Relaxed structures from a DFT study of HI adsorbed on Ni/Si-terminated NiSi(111)

They can include metastable forms and reference structures, such as a clean host or a free molecule. Learned potentials proposed many of the starting structures, and made any amorphous part.

A slab (HINi42Si48), relaxed in rev-vdW-DF2 with the first 51 atoms held:
92
Lattice="12.2077 0 0 -3.6401 9.4845 0 0 0 25" pbc="T T F"
Si 10.925 0.632 6
Si 5.643 3.794 6
Si 0.36 6.955 6
Ni 10.224 2.833 6.214
Ni 4.942 5.995 6.214
Ni -0.341 9.156 6.214
Si 5.426 0.475 6.349
Si 0.144 3.637 6.349
Si 7.069 6.798 6.349
Si 1.746 1.488 6.425
Si 8.671 4.65 6.425
Si 3.389 7.811 6.425
Ni 3.874 2.291 6.56
Ni -1.409 5.453 6.56
Ni 5.516 8.614 6.56
Si 8.455 1.331 6.774
Si 3.172 4.492 6.774
Si -2.11 7.654 6.774
Ni 6.365 2.25 7.511
Ni 1.083 5.412 7.511
Ni 8.008 8.573 7.511
Ni -0.119 1.743 7.78
Ni 6.806 4.905 7.78
Ni 1.523 8.066 7.78
Si 9.998 2.662 8.517
Si 4.716 5.824 8.517
Si -0.567 8.985 8.517
Ni 2.372 1.702 8.731
Ni 9.297 4.863 8.731
Ni 4.015 8.025 8.731
Si 6.102 0.357 8.942
Si 4.499 2.505 8.866
Si 0.82 3.518 8.942
Si -0.783 5.667 8.866
Si 7.745 6.68 8.942
Si 6.142 8.828 8.866
Ni 8.229 1.16 9.077
Ni 2.947 4.321 9.077
Ni -2.336 7.483 9.077
Si 0.603 0.2 9.291
Si 7.528 3.361 9.291
Si 2.246 6.522 9.291
Ni 10.721 1.119 10.028
Ni 5.438 4.28 10.028
Ni 0.156 7.441 10.028
Ni 4.236 0.612 10.296
Ni -1.046 3.773 10.296
Ni 5.879 6.934 10.296
Si 2.147 1.531 11.033
Si 9.072 4.692 11.033
Si 3.789 7.854 11.033
Ni 6.732 0.557 11.197
Ni 1.442 3.724 11.236
Ni 8.351 6.887 11.26
Si 8.86 1.349 11.405
Si 3.58 4.506 11.421
Si -1.71 7.671 11.419
Si 5.169 2.365 11.489
Si -0.114 5.535 11.466
Si 6.806 8.706 11.46
Ni 0.377 0.009 11.572
Ni 7.301 3.162 11.577
Ni 2.028 6.353 11.612
Si -0.319 2.226 11.789
Si 6.607 5.377 11.774
Si 1.335 8.56 11.803
Ni 9.771 3.137 12.53
Ni -0.782 9.462 12.534
Ni 4.477 6.294 12.585
Ni 4.919 8.957 12.829
Ni 3.285 2.602 12.856
Ni -2 5.778 12.853
Si 6.583 0.375 13.58
Si 1.258 3.412 13.634
Ni 5.72 2.536 13.729
Ni 0.409 5.649 13.687
Si 8.172 6.595 13.654
Ni 7.372 8.841 13.677
Si 0.944 0.022 13.926
Si 7.871 3.207 13.934
Si 9.499 1.241 14.03
Ni -0.498 1.841 13.976
Si 4.223 4.372 14.029
Ni 6.428 5.018 13.951
Si 2.55 6.2 13.969
Si -1.056 7.559 14.033
Ni 1.173 8.159 14.015
Si -1.104 4.044 14.237
Si 5.797 7.288 14.217
Si 4.202 0.894 14.251
H 2.493 7.6 14.86
I 5.286 7.222 16.665

A slab (HINi42Si48), relaxed in rev-vdW-DF2 with the first 51 atoms held:
92
Lattice="12.2077 0 0 -3.6401 9.4845 0 0 0 25" pbc="T T F"
Si 10.925 0.632 6
Si 5.643 3.794 6
Si 0.36 6.955 6
Ni 10.224 2.833 6.214
Ni 4.942 5.995 6.214
Ni -0.341 9.156 6.214
Si 5.426 0.475 6.349
Si 0.144 3.637 6.349
Si 7.069 6.798 6.349
Si 1.746 1.488 6.425
Si 8.671 4.65 6.425
Si 3.389 7.811 6.425
Ni 3.874 2.291 6.56
Ni -1.409 5.453 6.56
Ni 5.516 8.614 6.56
Si 8.455 1.331 6.774
Si 3.172 4.492 6.774
Si -2.11 7.654 6.774
Ni 6.365 2.25 7.511
Ni 1.083 5.412 7.511
Ni 8.008 8.573 7.511
Ni -0.119 1.743 7.78
Ni 6.806 4.905 7.78
Ni 1.523 8.066 7.78
Si 9.998 2.662 8.517
Si 4.716 5.824 8.517
Si -0.567 8.985 8.517
Ni 2.372 1.702 8.731
Ni 9.297 4.863 8.731
Ni 4.015 8.025 8.731
Si 6.102 0.357 8.942
Si 4.499 2.505 8.866
Si 0.82 3.518 8.942
Si -0.783 5.667 8.866
Si 7.745 6.68 8.942
Si 6.142 8.828 8.866
Ni 8.229 1.16 9.077
Ni 2.947 4.321 9.077
Ni -2.336 7.483 9.077
Si 0.603 0.2 9.291
Si 7.528 3.361 9.291
Si 2.246 6.522 9.291
Ni 10.721 1.119 10.028
Ni 5.438 4.28 10.028
Ni 0.156 7.441 10.028
Ni 4.236 0.612 10.296
Ni -1.046 3.773 10.296
Ni 5.879 6.934 10.296
Si 2.147 1.531 11.033
Si 9.072 4.692 11.033
Si 3.789 7.854 11.033
Ni 6.724 0.555 11.229
Ni 1.436 3.722 11.243
Ni 8.366 6.879 11.22
Si 8.862 1.341 11.42
Si 3.577 4.504 11.415
Si -1.705 7.672 11.408
Si 5.171 2.364 11.488
Si -0.11 5.538 11.469
Si 6.813 8.688 11.489
Ni 0.38 0.003 11.572
Ni 7.304 3.167 11.572
Ni 2.025 6.328 11.577
Si -0.316 2.221 11.791
Si 6.608 5.387 11.797
Si 1.323 8.549 11.796
Ni 4.486 6.298 12.542
Ni -0.803 9.461 12.548
Ni 9.755 3.139 12.557
Ni -1.993 5.783 12.826
Ni 3.29 2.613 12.86
Ni 4.928 8.933 12.859
Si 6.555 0.292 13.634
Si 8.206 6.619 13.621
Ni 5.713 2.524 13.72
Si 1.276 3.433 13.65
Ni 0.444 5.678 13.704
Ni 7.364 8.848 13.718
Si 0.929 0.049 13.932
Si 7.846 3.184 13.935
Si 2.579 6.364 13.936
Si 9.494 1.232 14.036
Ni -0.51 1.868 13.986
Si 4.221 4.407 14.031
Ni 6.434 5.024 13.994
Si -1.069 7.556 14.028
Ni 1.142 8.183 13.987
Si 4.196 0.903 14.242
Si -1.09 4.083 14.192
Si 5.845 7.227 14.242
I 9.207 4.644 16.776
H 10.475 4.487 17.816

A slab (HINi42Si48), relaxed in rev-vdW-DF2 with the first 51 atoms held:
92
Lattice="12.2077 0 0 -3.6401 9.4845 0 0 0 25" pbc="T T F"
Si 10.925 0.632 6
Si 5.643 3.794 6
Si 0.36 6.955 6
Ni 10.224 2.833 6.214
Ni 4.942 5.995 6.214
Ni -0.341 9.156 6.214
Si 5.426 0.475 6.349
Si 0.144 3.637 6.349
Si 7.069 6.798 6.349
Si 1.746 1.488 6.425
Si 8.671 4.65 6.425
Si 3.389 7.811 6.425
Ni 3.874 2.291 6.56
Ni -1.409 5.453 6.56
Ni 5.516 8.614 6.56
Si 8.455 1.331 6.774
Si 3.172 4.492 6.774
Si -2.11 7.654 6.774
Ni 6.365 2.25 7.511
Ni 1.083 5.412 7.511
Ni 8.008 8.573 7.511
Ni -0.119 1.743 7.78
Ni 6.806 4.905 7.78
Ni 1.523 8.066 7.78
Si 9.998 2.662 8.517
Si 4.716 5.824 8.517
Si -0.567 8.985 8.517
Ni 2.372 1.702 8.731
Ni 9.297 4.863 8.731
Ni 4.015 8.025 8.731
Si 6.102 0.357 8.942
Si 4.499 2.505 8.866
Si 0.82 3.518 8.942
Si -0.783 5.667 8.866
Si 7.745 6.68 8.942
Si 6.142 8.828 8.866
Ni 8.229 1.16 9.077
Ni 2.947 4.321 9.077
Ni -2.336 7.483 9.077
Si 0.603 0.2 9.291
Si 7.528 3.361 9.291
Si 2.246 6.522 9.291
Ni 10.721 1.119 10.028
Ni 5.438 4.28 10.028
Ni 0.156 7.441 10.028
Ni 4.236 0.612 10.296
Ni -1.046 3.773 10.296
Ni 5.879 6.934 10.296
Si 2.147 1.531 11.033
Si 9.072 4.692 11.033
Si 3.789 7.854 11.033
Ni 1.456 3.721 11.214
Ni 8.371 6.897 11.237
Ni 6.71 0.558 11.253
Si 8.855 1.337 11.413
Si 3.587 4.511 11.417
Si -1.702 7.688 11.406
Si 5.173 2.381 11.463
Si -0.099 5.528 11.471
Si 6.83 8.694 11.484
Ni 0.4 0.042 11.619
Ni 7.31 3.172 11.572
Ni 2.032 6.323 11.566
Si -0.314 2.247 11.778
Si 6.617 5.394 11.791
Si 1.314 8.536 11.781
Ni 9.751 3.132 12.525
Ni 4.494 6.305 12.544
Ni -0.834 9.457 12.645
Ni 3.283 2.624 12.846
Ni -1.99 5.737 12.811
Ni 4.936 8.931 12.852
Si 6.547 0.281 13.642
Si 1.271 3.449 13.617
Si 8.236 6.654 13.635
Ni 5.741 2.54 13.674
Ni 0.445 5.674 13.704
Ni 7.372 8.861 13.72
Ni -0.54 1.866 13.931
Si 7.874 3.211 13.931
Si 2.581 6.347 13.929
Si 9.483 1.233 14.044
Si 4.239 4.402 14.024
Ni 6.45 5.037 13.985
Si -1.081 7.493 13.961
Ni 1.141 8.173 13.96
Si 0.937 0.007 14.135
Si 4.199 0.966 14.224
Si -1.086 4.056 14.214
Si 5.863 7.236 14.23
H 1.375 0.436 15.514
I 4.003 0.877 16.716

A slab (HINi42Si48), relaxed in rev-vdW-DF2 with the first 51 atoms held:
92
Lattice="12.2077 0 0 -3.6401 9.4845 0 0 0 25" pbc="T T F"
Si 10.925 0.632 6
Si 5.643 3.794 6
Si 0.36 6.955 6
Ni 10.224 2.833 6.214
Ni 4.942 5.995 6.214
Ni -0.341 9.156 6.214
Si 5.426 0.475 6.349
Si 0.144 3.637 6.349
Si 7.069 6.798 6.349
Si 1.746 1.488 6.425
Si 8.671 4.65 6.425
Si 3.389 7.811 6.425
Ni 3.874 2.291 6.56
Ni -1.409 5.453 6.56
Ni 5.516 8.614 6.56
Si 8.455 1.331 6.774
Si 3.172 4.492 6.774
Si -2.11 7.654 6.774
Ni 6.365 2.25 7.511
Ni 1.083 5.412 7.511
Ni 8.008 8.573 7.511
Ni -0.119 1.743 7.78
Ni 6.806 4.905 7.78
Ni 1.523 8.066 7.78
Si 9.998 2.662 8.517
Si 4.716 5.824 8.517
Si -0.567 8.985 8.517
Ni 2.372 1.702 8.731
Ni 9.297 4.863 8.731
Ni 4.015 8.025 8.731
Si 6.102 0.357 8.942
Si 4.499 2.505 8.866
Si 0.82 3.518 8.942
Si -0.783 5.667 8.866
Si 7.745 6.68 8.942
Si 6.142 8.828 8.866
Ni 8.229 1.16 9.077
Ni 2.947 4.321 9.077
Ni -2.336 7.483 9.077
Si 0.603 0.2 9.291
Si 7.528 3.361 9.291
Si 2.246 6.522 9.291
Ni 10.721 1.119 10.028
Ni 5.438 4.28 10.028
Ni 0.156 7.441 10.028
Ni 4.236 0.612 10.296
Ni -1.046 3.773 10.296
Ni 5.879 6.934 10.296
Si 2.147 1.531 11.033
Si 9.072 4.692 11.033
Si 3.789 7.854 11.033
Ni 1.443 3.72 11.214
Ni 8.377 6.888 11.204
Ni 6.697 0.567 11.275
Si 8.854 1.331 11.419
Si 5.165 2.389 11.425
Si 3.576 4.521 11.419
Si -1.694 7.68 11.418
Si -0.106 5.526 11.495
Ni 2.023 6.316 11.536
Si 6.817 8.691 11.505
Ni 0.386 0.008 11.579
Ni 7.317 3.172 11.574
Si -0.309 2.226 11.791
Si 6.626 5.399 11.774
Si 1.308 8.529 11.785
Ni 9.782 3.134 12.532
Ni -0.829 9.478 12.611
Ni 4.451 6.267 12.654
Ni 3.296 2.651 12.813
Ni -1.989 5.766 12.85
Ni 4.916 8.922 12.862
Ni 5.769 2.501 13.623
Si 1.296 3.447 13.631
Si 8.214 6.645 13.605
Si 6.515 0.251 13.66
Ni 0.476 5.709 13.723
Ni 7.351 8.86 13.74
Si 2.542 6.629 13.835
Si 7.885 3.177 13.943
Ni 6.497 5.013 13.946
Si 0.907 0.091 13.969
Si 9.495 1.238 14.021
Ni -0.515 1.885 13.981
Si -1.123 7.549 14.013
Ni 1.038 8.276 13.978
Si 4.315 4.305 14.1
Si 4.138 1.047 14.242
Si -1.056 4.083 14.223
Si 5.865 7.21 14.271
H 3.718 4.493 15.467
I 3.545 1.002 16.671

A slab (HINi42Si48), relaxed in rev-vdW-DF2 with the first 51 atoms held:
92
Lattice="12.2077 0 0 -3.6401 9.4845 0 0 0 25" pbc="T T F"
Si 10.925 0.632 6
Si 5.643 3.794 6
Si 0.36 6.955 6
Ni 10.224 2.833 6.214
Ni 4.942 5.995 6.214
Ni -0.341 9.156 6.214
Si 5.426 0.475 6.349
Si 0.144 3.637 6.349
Si 7.069 6.798 6.349
Si 1.746 1.488 6.425
Si 8.671 4.65 6.425
Si 3.389 7.811 6.425
Ni 3.874 2.291 6.56
Ni -1.409 5.453 6.56
Ni 5.516 8.614 6.56
Si 8.455 1.331 6.774
Si 3.172 4.492 6.774
Si -2.11 7.654 6.774
Ni 6.365 2.25 7.511
Ni 1.083 5.412 7.511
Ni 8.008 8.573 7.511
Ni -0.119 1.743 7.78
Ni 6.806 4.905 7.78
Ni 1.523 8.066 7.78
Si 9.998 2.662 8.517
Si 4.716 5.824 8.517
Si -0.567 8.985 8.517
Ni 2.372 1.702 8.731
Ni 9.297 4.863 8.731
Ni 4.015 8.025 8.731
Si 6.102 0.357 8.942
Si 4.499 2.505 8.866
Si 0.82 3.518 8.942
Si -0.783 5.667 8.866
Si 7.745 6.68 8.942
Si 6.142 8.828 8.866
Ni 8.229 1.16 9.077
Ni 2.947 4.321 9.077
Ni -2.336 7.483 9.077
Si 0.603 0.2 9.291
Si 7.528 3.361 9.291
Si 2.246 6.522 9.291
Ni 10.721 1.119 10.028
Ni 5.438 4.28 10.028
Ni 0.156 7.441 10.028
Ni 4.236 0.612 10.296
Ni -1.046 3.773 10.296
Ni 5.879 6.934 10.296
Si 2.147 1.531 11.033
Si 9.072 4.692 11.033
Si 3.789 7.854 11.033
Ni 6.718 0.56 11.242
Ni 1.441 3.717 11.22
Ni 8.367 6.878 11.229
Si 8.86 1.342 11.415
Si 3.578 4.51 11.408
Si -1.703 7.665 11.42
Si 5.172 2.376 11.469
Si -0.113 5.527 11.489
Si 6.813 8.687 11.488
Ni 0.379 0.005 11.572
Ni 7.307 3.167 11.577
Ni 2.022 6.326 11.572
Si -0.317 2.226 11.797
Si 6.606 5.388 11.796
Si 1.326 8.544 11.791
Ni 9.769 3.137 12.542
Ni 4.48 6.299 12.547
Ni -0.811 9.462 12.558
Ni 3.29 2.621 12.826
Ni -1.997 5.771 12.859
Ni 4.932 8.936 12.859
Si 6.558 0.272 13.649
Si 1.281 3.457 13.62
Si 8.197 6.615 13.634
Ni 5.727 2.517 13.704
Ni 0.439 5.686 13.717
Ni 7.355 8.847 13.72
Si 0.92 0.022 13.935
Si 7.861 3.202 13.936
Si 2.572 6.37 13.933
Si 9.503 1.246 14.031
Ni -0.492 1.862 13.995
Si 4.214 4.394 14.028
Ni 6.425 5.021 13.987
Si -1.071 7.555 14.036
Ni 1.134 8.19 13.986
Si 4.193 0.921 14.194
Si -1.08 4.066 14.24
Si 5.838 7.226 14.241
I 2.277 1.51 16.786
H 3.549 1.355 17.82
